Relaxed structures from a DFT study of Ge on Ga's site at the threading screw (c-type) dislocation in GaN (P63mc)

They can include metastable forms and reference structures, such as a clean host or a free molecule. Learned potentials proposed many of the starting structures, and made any amorphous part.

The defect in the dipole's cell (Ga335GeN336, charge -1), relaxed in r2SCAN:
672
Lattice="17.5781 -19.2567 2.5678 20.6375 19.2567 -2.5087 0 0 10.3674" pbc="T T T"
N 16.971 10.522 -1.35
N 15.383 13.283 -1.416
N 23.318 10.557 -1.298
N 24.896 13.33 -1.288
N 20.148 10.539 -1.247
N 18.559 13.291 -1.204
N 21.726 13.318 -1.165
N 20.118 16.079 -0.961
N 23.291 16.094 -0.994
Ga 13.751 8.69 -0.927
Ga 26.528 8.727 -0.87
Ga 15.348 11.442 -0.817
Ga 15.348 5.944 -0.663
Ga 24.941 5.977 -0.658
Ga 16.945 8.694 -0.691
Ga 23.338 8.722 -0.658
Ga 24.927 11.477 -0.725
Ga 20.143 8.708 -0.598
Ga 18.543 11.445 -0.628
Ga 21.735 11.466 -0.598
Ga 16.944 14.185 -0.595
Ga 18.548 5.958 -0.509
Ga 21.745 5.971 -0.505
Ga 20.128 14.209 -0.472
Ga 23.32 14.223 -0.511
Ga 16.959 3.21 -0.327
Ga 20.155 3.221 -0.274
Ga 23.345 3.237 -0.334
Ga 18.51 16.957 -0.268
N 4.241 3.239 -0.25
Ga 21.698 16.967 -0.234
Ga 12.197 0.463 0.021
Ga 15.388 0.468 -0.007
Ga 18.575 0.471 0.006
Ga 21.749 0.482 0.015
Ga 24.897 0.509 -0.011
N 32.808 3.33 0.02
N 7.49 3.227 0.059
N 9.259 0.39 0.235
Ga 2.619 2.288 0.231
Ga 23.386 -2.266 0.377
Ga 5.819 2.285 0.354
Ga 34.394 2.29 0.388
Ga 13.827 -2.279 0.486
N 9.05 5.943 0.499
N 31.223 6.011 0.518
Ga 26.568 -2.25 0.602
N 29.559 3.295 0.729
N 10.618 8.694 0.687
Ga 24.981 -5.024 0.772
N 8.946 -3.139 0.782
N 10.736 3.209 0.805
N 29.65 8.755 0.76
N 7.429 -5.918 0.928
Ga 12.244 -5.016 0.917
Ga 10.633 -2.239 0.943
Ga 9.046 2.383 0.871
Ga 31.278 2.397 0.91
Ga 7.389 5.028 0.871
Ga 32.882 5.08 0.884
N 12.221 5.937 0.966
N 28.039 6.008 0.957
N 13.793 8.686 1.029
Ga 26.566 -7.794 1.069
N 31.374 -3.189 1.098
Ga 8.984 7.772 1.144
N 26.475 8.751 1.083
N 15.393 11.426 1.136
Ga 10.65 -7.762 1.156
Ga 28.152 -5.013 1.165
N 24.895 11.505 1.229
N 5.811 -3.16 1.318
N 15.374 5.913 1.294
N 24.905 5.957 1.297
N 16.967 8.676 1.264
N 23.315 8.72 1.295
N 18.559 11.448 1.325
Ga 29.739 -7.802 1.429
Ga 9.062 -4.978 1.371
N 13.802 3.133 1.436
N 26.509 3.176 1.368
Ga 10.581 5.019 1.387
Ga 29.692 5.086 1.379
N 18.556 5.926 1.446
N 21.735 5.942 1.449
N 20.143 8.697 1.355
N 21.727 11.476 1.355
N 16.986 14.199 1.358
N 23.308 14.255 1.443
Ga 7.478 -7.765 1.511
N 34.54 -3.211 1.484
Ga 29.747 -2.218 1.517
Ga 12.163 7.78 1.528
N 20.142 14.23 1.482
Ga 31.329 -5.047 1.649
N 16.976 3.162 1.63
N 23.342 3.181 1.622
Ga 28.104 7.83 1.573
Ga 13.758 10.527 1.631
N 7.159 -0.368 1.665
N 28.243 0.366 1.683
N 20.16 3.175 1.681
Ga 26.518 10.579 1.729
N 18.557 16.989 1.686
N 21.715 17.002 1.721
Ga 5.874 -5.027 1.789
N 1.016 -0.407 1.846
N 4.158 -0.388 1.805
N 32.899 -0.449 1.813
Ga 26.538 5.061 1.845
Ga 15.349 7.776 1.832
Ga 15.373 13.246 1.816
Ga 7.393 -2.25 1.892
N 36.062 -0.408 1.896
N 15.417 0.395 1.949
Ga 28.173 2.323 1.883
Ga 13.752 5.023 1.864
Ga 24.933 7.812 1.863
Ga 16.953 10.518 1.88
Ga 23.335 10.559 1.931
Ga 24.926 13.324 1.94
N 29.502 -0.317 2.023
N 12.252 0.29 1.976
N 18.593 0.418 1.962
N 21.78 0.424 1.972
N 24.98 0.414 1.951
Ga 18.548 7.784 1.994
Ga 21.744 7.8 2.006
Ga 20.145 10.538 1.984
Ga 18.55 13.273 2.025
Ga 32.922 -2.326 2.112
Ga 12.23 2.219 2.053
Ga 16.954 5.038 2.095
Ga 23.346 5.057 2.094
Ga 21.734 13.3 2.064
Ga 4.243 -2.277 2.187
N 2.61 2.353 2.187
Ga 20.152 5.048 2.165
Ga 23.318 16.06 2.233
N 15.378 -16.028 2.32
N 18.599 -16.023 2.253
N 17.02 -2.333 2.281
N 20.213 -2.325 2.261
N 23.415 -2.324 2.335
Ga 8.802 0.345 2.31
Ga 15.384 2.287 2.317
Ga 24.959 2.317 2.291
N 5.799 2.38 2.303
Ga 20.128 16.04 2.265
N 13.839 -2.357 2.438
Ga 18.571 2.299 2.398
Ga 21.763 2.308 2.399
N 34.394 2.364 2.353
N 16.999 -13.285 2.511
N 20.208 -13.285 2.513
N 18.618 -5.066 2.486
N 21.814 -5.064 2.53
Ga 31.343 0.668 2.453
N 18.609 -10.545 2.611
N 17.017 -7.802 2.636
N 20.215 -7.806 2.617
N 15.423 -5.072 2.59
N 26.649 -2.342 2.577
Ga 34.452 0.443 2.641
Ga 2.59 0.463 2.586
Ga 5.71 0.474 2.585
N 23.421 -13.293 2.69
N 13.807 -13.244 2.672
N 15.413 -10.53 2.695
N 21.814 -10.548 2.683
N 23.414 -7.805 2.75
N 25.011 -5.056 2.727
Ga 17.01 -0.451 2.701
Ga 20.19 -0.444 2.703
Ga 23.38 -0.432 2.726
Ga 26.586 -0.426 2.736
Ga 37.639 0.454 2.656
Ga 16.992 -16.973 2.802
N 13.817 -7.802 2.806
Ga 13.847 -0.456 2.755
N 8.961 2.272 2.828
N 7.419 5.057 2.825
N 32.855 5.142 2.841
N 25.014 -10.558 2.911
N 12.202 -10.513 2.93
N 12.234 -5.081 2.869
N 10.68 -2.416 2.902
N 26.601 -7.809 3.024
Ga 18.62 -3.198 2.979
Ga 21.807 -3.19 3.01
N 31.115 2.64 2.977
Ga 4.192 3.21 2.976
Ga 15.407 -14.223 3.137
Ga 18.599 -14.223 3.063
Ga 21.787 -14.223 3.147
N 10.609 -7.756 3.113
N 28.202 -5.073 3.123
Ga 15.447 -3.204 3.071
Ga 10.715 -0.531 3.108
N 9.03 7.76 3.102
Ga 17.014 -11.469 3.245
Ga 20.199 -11.468 3.242
Ga 17.032 -5.954 3.208
Ga 20.211 -5.951 3.181
Ga 25.006 -3.17 3.174
Ga 18.615 -8.711 3.26
Ga 21.797 -8.709 3.321
Ga 23.393 -5.945 3.303
N 9.009 -4.982 3.332
Ga 7.371 3.177 3.271
Ga 32.851 3.268 3.312
N 10.626 4.967 3.349
N 29.58 5.137 3.333
Ga 23.381 -11.472 3.4
Ga 13.836 -11.441 3.406
Ga 15.435 -8.706 3.352
N 29.785 -7.812 3.385
Ga 13.856 -5.964 3.393
Ga 12.303 -3.233 3.37
Ga 24.974 -8.718 3.53
N 7.429 -7.741 3.468
N 29.938 -2.487 3.46
N 12.204 7.744 3.486
N 28.05 7.843 3.53
Ga 12.24 -8.688 3.586
Ga 26.56 -5.958 3.587
N 31.42 -5.104 3.6
N 13.792 10.516 3.587
Ga 10.649 -11.437 3.713
Ga 10.655 -5.923 3.737
N 5.842 -4.973 3.747
Ga 28.203 -3.235 3.675
Ga 8.976 5.919 3.723
Ga 31.276 5.972 3.737
N 26.481 10.586 3.684
N 27.963 2.269 3.833
N 13.797 4.982 3.821
N 26.459 5.052 3.802
N 15.379 7.756 3.787
N 24.895 7.808 3.818
N 16.97 10.524 3.834
N 15.382 13.285 3.769
Ga 9.061 -8.678 3.92
Ga 28.151 -8.722 3.856
N 7.427 -2.167 3.851
N 18.557 7.772 3.947
Ga 10.572 8.691 3.914
N 20.145 10.542 3.936
N 23.315 10.563 3.886
N 24.893 13.337 3.896
Ga 29.754 -5.977 4.006
Ga 9.077 -3.158 3.987
Ga 29.784 -0.66 4.048
N 12.242 2.177 3.997
Ga 10.562 3.134 3.998
Ga 29.604 3.311 3.976
N 16.97 5.008 4.049
N 23.307 5.037 4.048
N 21.729 7.79 3.959
Ga 29.699 8.74 3.987
N 18.557 13.294 3.978
N 21.725 13.32 4.019
N 33.009 -2.308 4.058
N 4.253 -2.23 4.143
N 20.143 5.024 4.118
Ga 7.475 -5.921 4.156
N 24.876 2.282 4.244
Ga 12.154 5.926 4.194
Ga 28.085 6.023 4.203
N 20.121 16.077 4.222
N 23.291 16.096 4.19
N 15.385 2.247 4.27
Ga 13.751 8.69 4.257
Ga 26.512 8.752 4.317
Ga 31.404 -3.314 4.358
N 18.563 2.264 4.352
N 21.732 2.274 4.353
Ga 15.348 11.443 4.367
Ga 5.892 -3.171 4.543
N 31.353 0.403 4.519
N 2.643 0.503 4.538
N 5.846 0.536 4.517
Ga 15.346 5.944 4.521
Ga 24.922 5.989 4.526
Ga 16.944 8.695 4.493
Ga 23.33 8.728 4.526
Ga 24.921 11.486 4.46
N 34.52 0.492 4.594
N 37.678 0.493 4.61
Ga 26.509 3.254 4.596
Ga 20.139 8.71 4.586
Ga 18.541 11.448 4.555
Ga 21.732 11.468 4.586
Ga 16.943 14.191 4.588
Ga 34.54 -3.25 4.714
N 13.778 -0.504 4.711
N 16.98 -0.488 4.656
N 20.162 -0.482 4.657
N 23.319 -0.481 4.679
N 26.41 -0.484 4.695
Ga 13.744 3.197 4.658
Ga 18.545 5.959 4.675
Ga 21.737 5.974 4.679
Ga 20.127 14.209 4.713
Ga 23.318 14.226 4.673
N 16.989 -16.913 4.759
Ga 23.33 3.241 4.85
N 18.603 -3.223 4.934
Ga 7.502 -0.401 4.904
Ga 28.035 0.504 4.904
N 4.246 3.239 4.933
Ga 16.957 3.211 4.857
Ga 20.149 3.223 4.909
Ga 18.516 16.952 4.921
N 18.6 -14.173 5.017
N 15.396 -3.225 5.027
N 21.805 -3.224 4.967
Ga 32.916 -0.518 4.975
Ga 4.252 -0.447 5.038
Ga 21.699 16.966 4.951
N 15.399 -14.172 5.093
N 21.797 -14.168 5.101
N 20.213 -5.963 5.136
N 25.012 -3.225 5.134
Ga 1.052 -0.46 5.075
Ga 36.083 -0.475 5.122
N 10.463 -0.401 5.089
N 17.006 -11.437 5.199
N 20.207 -11.439 5.195
N 18.611 -8.7 5.214
N 17.009 -5.959 5.163
Ga 12.197 0.463 5.205
Ga 15.387 0.468 5.177
Ga 18.573 0.471 5.19
Ga 21.745 0.482 5.198
Ga 24.891 0.514 5.17
N 7.492 3.227 5.242
N 15.41 -8.688 5.306
N 21.814 -8.707 5.275
N 13.799 -5.95 5.349
N 23.418 -5.969 5.26
N 12.168 -3.197 5.333
N 32.868 3.246 5.262
N 23.408 -11.454 5.354
N 13.811 -11.41 5.36
N 9.26 0.391 5.419
Ga 2.627 2.288 5.415
Ga 15.386 -16.061 5.531
Ga 18.586 -16.051 5.478
N 12.201 -8.681 5.543
N 25.012 -8.727 5.486
N 26.611 -5.975 5.546
Ga 17.011 -2.28 5.51
Ga 20.199 -2.277 5.488
Ga 5.822 2.285 5.537
N 28.228 -3.203 5.633
Ga 23.384 -2.265 5.558
Ga 34.479 2.254 5.578
Ga 17.005 -13.302 5.739
Ga 20.188 -13.298 5.741
N 10.605 -11.428 5.669
N 10.591 -5.92 5.697
Ga 18.615 -5.031 5.717
Ga 13.827 -2.278 5.67
N 9.05 5.942 5.682
N 31.232 5.974 5.696
Ga 18.606 -10.544 5.841
N 28.197 -8.738 5.814
Ga 20.205 -7.787 5.847
Ga 15.429 -5.031 5.821
Ga 21.799 -5.03 5.758
Ga 26.559 -2.243 5.772
Ga 31.273 2.256 5.766
Ga 13.84 -13.269 5.904
Ga 23.371 -13.307 5.916
Ga 15.43 -10.531 5.927
Ga 21.79 -10.546 5.912
N 9.018 -8.677 5.876
Ga 17.023 -7.783 5.867
N 29.571 3.214 5.921
N 10.618 8.69 5.87
N 29.657 8.741 5.944
Ga 13.836 -7.78 6.037
Ga 23.389 -7.791 5.978
N 29.792 -5.969 5.964
Ga 24.979 -5.024 5.954
N 8.946 -3.136 5.966
N 10.737 3.209 5.989
Ga 24.975 -10.562 6.139
N 7.428 -5.912 6.112
Ga 12.245 -5.014 6.1
Ga 10.633 -2.238 6.127
Ga 9.047 2.383 6.055
Ga 7.389 5.027 6.055
Ga 32.884 5.038 6.07
Ga 12.24 -10.527 6.159
N 12.221 5.936 6.15
N 28.067 5.975 6.159
N 13.793 8.684 6.212
Ga 10.651 -7.757 6.34
Ga 26.564 -7.798 6.251
Ga 28.143 -5.03 6.34
N 31.379 -3.183 6.293
Ga 8.983 7.77 6.328
N 26.485 8.739 6.272
N 15.39 11.426 6.32
N 16.967 8.676 6.447
N 24.899 11.501 6.415
N 5.811 -3.157 6.502
N 15.374 5.912 6.478
N 24.909 5.953 6.482
N 20.144 8.695 6.539
N 23.318 8.719 6.48
N 18.561 11.443 6.508
N 21.729 11.476 6.54
N 16.991 14.183 6.538
Ga 29.74 -7.801 6.612
Ga 9.062 -4.975 6.555
Ga 29.706 -2.262 6.63
N 13.801 3.133 6.62
N 26.506 3.165 6.559
Ga 10.581 5.019 6.571
Ga 29.719 5.025 6.558
N 18.556 5.926 6.63
N 21.736 5.942 6.634
N 23.308 14.255 6.628
Ga 7.475 -7.758 6.695
N 34.541 -3.202 6.665
Ga 12.163 7.778 6.712
N 20.141 14.232 6.667
Ga 31.33 -5.047 6.838
N 7.16 -0.366 6.85
N 16.976 3.162 6.814
N 23.339 3.18 6.808
Ga 28.117 7.811 6.759
Ga 13.757 10.525 6.815
N 32.947 -0.416 6.93
N 28.198 0.348 6.886
N 20.158 3.175 6.866
Ga 26.523 10.572 6.914
N 18.547 16.991 6.875
N 21.711 17.004 6.905
Ga 5.873 -5.024 6.973
N 1.022 -0.408 7.031
N 4.161 -0.387 6.989
Ga 13.753 5.023 7.048
Ga 26.54 5.05 7.026
Ga 15.349 7.775 7.016
Ga 24.936 7.808 7.047
Ga 15.369 13.247 6.998
Ga 7.394 -2.248 7.076
N 36.076 -0.418 7.084
N 15.416 0.394 7.133
N 18.591 0.418 7.146
N 24.966 0.411 7.135
Ga 28.161 2.299 7.062
Ga 16.953 10.518 7.064
Ga 23.336 10.558 7.115
Ga 24.927 13.322 7.124
N 29.476 -0.334 7.218
N 12.251 0.289 7.16
N 21.774 0.424 7.156
Ga 12.23 2.218 7.237
Ga 18.549 7.784 7.178
Ga 21.745 7.799 7.19
Ga 20.147 10.536 7.168
Ga 18.553 13.266 7.21
Ga 21.734 13.301 7.248
Ga 32.927 -2.311 7.285
Ga 16.954 5.038 7.279
Ga 20.152 5.048 7.349
Ga 23.347 5.056 7.279
N 18.611 -16.02 7.434
Ga 4.244 -2.276 7.371
N 20.209 -2.325 7.444
N 2.616 2.353 7.371
Ga 23.316 16.061 7.417
N 15.407 -16.022 7.49
N 17.019 -2.334 7.464
N 23.407 -2.326 7.518
Ga 8.803 0.345 7.495
Ga 15.384 2.287 7.5
Ga 24.953 2.314 7.476
N 34.459 2.336 7.539
N 5.801 2.381 7.487
Ga 20.123 16.044 7.451
N 13.839 -2.358 7.622
Ga 18.57 2.299 7.582
Ga 21.76 2.308 7.583
N 17.002 -13.284 7.694
N 20.21 -13.285 7.696
N 18.616 -5.067 7.67
N 21.81 -5.065 7.713
Ga 31.427 0.466 7.723
N 18.609 -10.546 7.794
N 17.015 -7.805 7.82
N 20.213 -7.807 7.801
N 15.421 -5.074 7.774
N 26.628 -2.357 7.753
Ga 34.482 0.433 7.845
Ga 2.593 0.463 7.771
Ga 5.711 0.475 7.769
Ga 37.648 0.453 7.841
N 31.269 2.349 7.838
N 13.803 -13.268 7.859
N 23.422 -13.295 7.874
N 15.409 -10.538 7.881
N 21.813 -10.549 7.867
N 23.411 -7.808 7.933
N 25.004 -5.063 7.91
Ga 13.847 -0.457 7.939
Ga 17.009 -0.451 7.885
Ga 20.186 -0.445 7.887
Ga 23.37 -0.435 7.91
Ga 26.556 -0.44 7.913
Ga 17.013 -16.974 7.982
N 13.815 -7.806 7.991
N 8.963 2.272 8.012
N 7.419 5.057 8.009
N 32.85 5.093 8.014
N 25.012 -10.563 8.094
N 12.202 -10.525 8.115
N 12.234 -5.084 8.053
N 10.68 -2.418 8.086
Ga 18.602 -14.222 8.247
N 26.594 -7.824 8.206
Ga 18.618 -3.199 8.163
Ga 21.801 -3.192 8.194
Ga 4.195 3.211 8.16
Ga 15.416 -14.227 8.321
Ga 21.788 -14.223 8.331
N 10.61 -7.761 8.297
N 28.182 -5.114 8.297
Ga 15.446 -3.206 8.255
Ga 10.715 -0.532 8.293
N 9.029 7.76 8.286
Ga 17.015 -11.47 8.429
Ga 20.198 -11.468 8.426
Ga 18.613 -8.712 8.444
Ga 17.03 -5.956 8.393
Ga 20.208 -5.952 8.365
Ga 24.989 -3.178 8.358
Ga 32.869 3.198 8.427
Ga 15.433 -8.712 8.536
Ga 21.794 -8.711 8.505
Ga 23.387 -5.95 8.487
N 9.01 -4.984 8.516
Ga 7.372 3.177 8.455
N 10.626 4.967 8.533
N 29.656 5.006 8.514
Ga 13.832 -11.458 8.59
Ga 23.379 -11.475 8.584
N 29.784 -7.819 8.568
Ga 13.854 -5.968 8.577
Ga 12.303 -3.235 8.554
N 29.857 -2.562 8.586
Ga 24.968 -8.726 8.715
N 7.433 -7.746 8.652
N 12.204 7.744 8.67
N 28.075 7.794 8.712
Ga 12.24 -8.697 8.77
Ga 26.542 -5.981 8.775
N 31.406 -5.105 8.786
N 13.791 10.515 8.771
Ga 10.652 -11.463 8.891
Ga 10.655 -5.927 8.921
N 5.843 -4.975 8.931
Ga 28.131 -3.297 8.857
Ga 8.977 5.92 8.907
Ga 31.297 5.95 8.927
N 26.49 10.567 8.868
Ga 28.148 -8.727 9.04
N 7.427 -2.167 9.035
N 28.019 2.221 9.028
N 13.798 4.981 9.005
N 26.481 5.026 8.98
N 15.38 7.755 8.971
N 24.905 7.795 9.001
Ga 9.064 -8.688 9.102
Ge 29.665 -0.793 9.143
Ga 29.72 3.161 9.146
N 18.559 7.771 9.131
N 21.734 7.787 9.143
Ga 10.572 8.69 9.098
Ga 29.747 -5.986 9.193
Ga 9.077 -3.16 9.17
N 33.02 -2.348 9.222
N 12.242 2.177 9.181
Ga 10.563 3.134 9.181
N 16.972 5.007 9.233
N 23.319 5.033 9.232
Ga 29.705 8.726 9.172
Ga 7.476 -5.924 9.339
N 4.251 -2.23 9.327
N 20.148 5.023 9.302
N 24.9 2.277 9.428
Ga 12.154 5.925 9.377
Ga 28.128 5.96 9.376
Ga 31.391 -3.307 9.53
N 31.25 -0.051 9.504
N 15.387 2.246 9.454
N 18.567 2.264 9.536
N 21.741 2.273 9.537
Ga 5.891 -3.171 9.727
N 2.633 0.502 9.724
N 5.842 0.536 9.702
N 16.982 -0.488 9.84
N 20.166 -0.482 9.841
N 34.439 0.485 9.8
N 37.652 0.493 9.795
Ga 13.745 3.197 9.842
Ga 26.545 3.239 9.781
N 17.006 -16.914 9.941
Ga 34.539 -3.27 9.895
N 13.779 -0.505 9.895
N 23.325 -0.482 9.864
N 26.42 -0.491 9.875
N 18.603 -3.223 10.118
Ga 7.499 -0.402 10.088
Ga 28.016 0.517 10.108
N 18.602 -14.173 10.202
N 15.396 -3.226 10.211
N 21.807 -3.224 10.151
Ga 32.864 -0.565 10.228
Ga 4.246 -0.447 10.222
N 15.404 -14.178 10.278
N 21.798 -14.167 10.285
N 17.008 -5.961 10.346
N 20.213 -5.963 10.32
N 25.016 -3.224 10.32
Ga 1.036 -0.457 10.259
Ga 36.046 -0.466 10.308
N 10.462 -0.402 10.274
N 17.006 -11.438 10.383
N 20.207 -11.438 10.379
N 18.611 -8.701 10.397
N 23.418 -5.968 10.444
N 23.408 -11.453 10.538
N 13.807 -11.429 10.543
N 15.407 -8.694 10.49
N 21.814 -8.707 10.459
N 13.798 -5.954 10.533
N 12.168 -3.199 10.518
Ga 15.41 -16.063 10.729
Ga 18.593 -16.051 10.664
N 12.2 -8.69 10.726
N 25.013 -8.726 10.671
N 26.615 -5.972 10.734
Ga 17.011 -2.281 10.694
Ga 20.2 -2.277 10.672
N 10.608 -11.454 10.849
N 28.241 -3.192 10.817
Ga 17.007 -13.302 10.924
Ga 20.189 -13.297 10.925
N 10.591 -5.925 10.88
Ga 18.614 -5.032 10.9
Ga 21.8 -5.03 10.943
Ga 18.606 -10.544 11.025
N 28.196 -8.74 10.997
Ga 20.205 -7.787 11.031
Ga 15.429 -5.033 11.004
Ga 13.831 -13.294 11.086
Ga 23.372 -13.306 11.1
Ga 15.425 -10.539 11.11
Ga 21.791 -10.546 11.096
N 9.021 -8.69 11.059
Ga 17.021 -7.786 11.051
N 29.789 -5.972 11.15
Ga 13.834 -7.784 11.221
Ga 23.39 -7.79 11.163
Ga 24.976 -10.561 11.323
Ga 12.239 -10.537 11.341
